Crystal record: Dy2Ni2Te (P-6m2)

This crystal was built from Y2Ni2Te (P-6m2; itself a constructed crystal) by replacing Y by Dy.

How was it computed?
Structure relaxed by PBEsol in the program VASP. Also run on that structure: the hybrid HSE06 (our DFT code) and LDA+U+SOC (VASP; U = 6 eV on Dy f). Relaxed separately: the machine-learned potential PET-OMat-S.

Computing times, on virtual CPUs of a shared AMD EPYC server
Method | k-points | One run
PBEsol (VASP) | 12×12×5 | not given
LDA+U+SOC (VASP) | 12×12×5 | not given
r2SCAN (our DFT code) | 12×12×5 | 2.9 min on 2 CPUs
HSE12s (our DFT code) | 7×7×3 | 11 min on 4 CPUs
HSE06 (our DFT code) | 10×10×4 | 17 min on 12 CPUs
PET-OMat-S | n/a | under 1 s on 1 CPU
PBEsol+DMFT (w2dynamics) | 14×14×6 | not given
One run is the wall time to compute the 5-atom cell from scratch, at fixed geometry with those k-points, plus any analysis of its bands, orbitals and charges, which differs between methods. DMFT's k-points and times are for primitive cells, which can have fewer atoms, and one run covers its bands and all the iterations of its loop.

PBEsol: Without U the 4f levels lie too near the Fermi level. HSE06: An open 4f shell can settle in one of several states, which need not be the lowest. LDA+U+SOC: An open 4f shell can settle in one of several states; the spins' axis needn't be the easy one; the orbital moments and any gap depend on which of an open shell's states the run finds, which needn't be the lowest. HSE06 tends to make a metal's bands too wide and its moments too large, so a GGA is often nearer to measurement. The density of states is a broadened average over interpolated bands, and can be 20% or more from the value at the Fermi level itself. The spins were started parallel, and another order may lie lower.

Where are the atoms?
The crystal is hexagonal, P-6m2 (No. 187), with a = 4.030 Å, c = 7.720 Å. Its sites are Ni 1a (0, 0, 0), 1c (1/3, 2/3, 0); Dy 2i (2/3, 1/3, 0.229); Te 1b (0, 0, 1/2).

What does the calculation predict?
Property | Method and value
Formation energy (eV/atom) | PBEsol gives −0.767, PET-OMat-S gives −0.819
Spin moment per atom (μB) | PBEsol gives 1.92, HSE06 gives 2.29, LDA+U+SOC gives 2.06
Volume per atom (Å³) | PBEsol gives 21.71, PET-OMat-S gives 22.27
Bulk modulus (GPa) | PET-OMat-S gives 78
Density of states at E_F (states/eV per atom) | PBEsol gives 3.40, HSE06 gives 0.33, LDA+U+SOC gives 1.16

It has no band gap in PBEsol, and the states at the Fermi level are mainly Dy f. It has none in HSE06 either. Dynamical mean-field theory (PBEsol+DMFT in w2dynamics; U = 8.5 eV and J = 0.93 eV on Ni d; a static U of 2 eV on Te p; no 4f states) describes the paramagnet at 600 K. Such results depend on U and J, and some true Mott insulators stay metals. The paramagnet is a Fermi liquid. It has a mass enhancement of 1.2 and no large unscreened d moment.

What is known of its stability?
At 0 K, PET-OMat-S finds no imaginary vibration in a supercell of 20 atoms.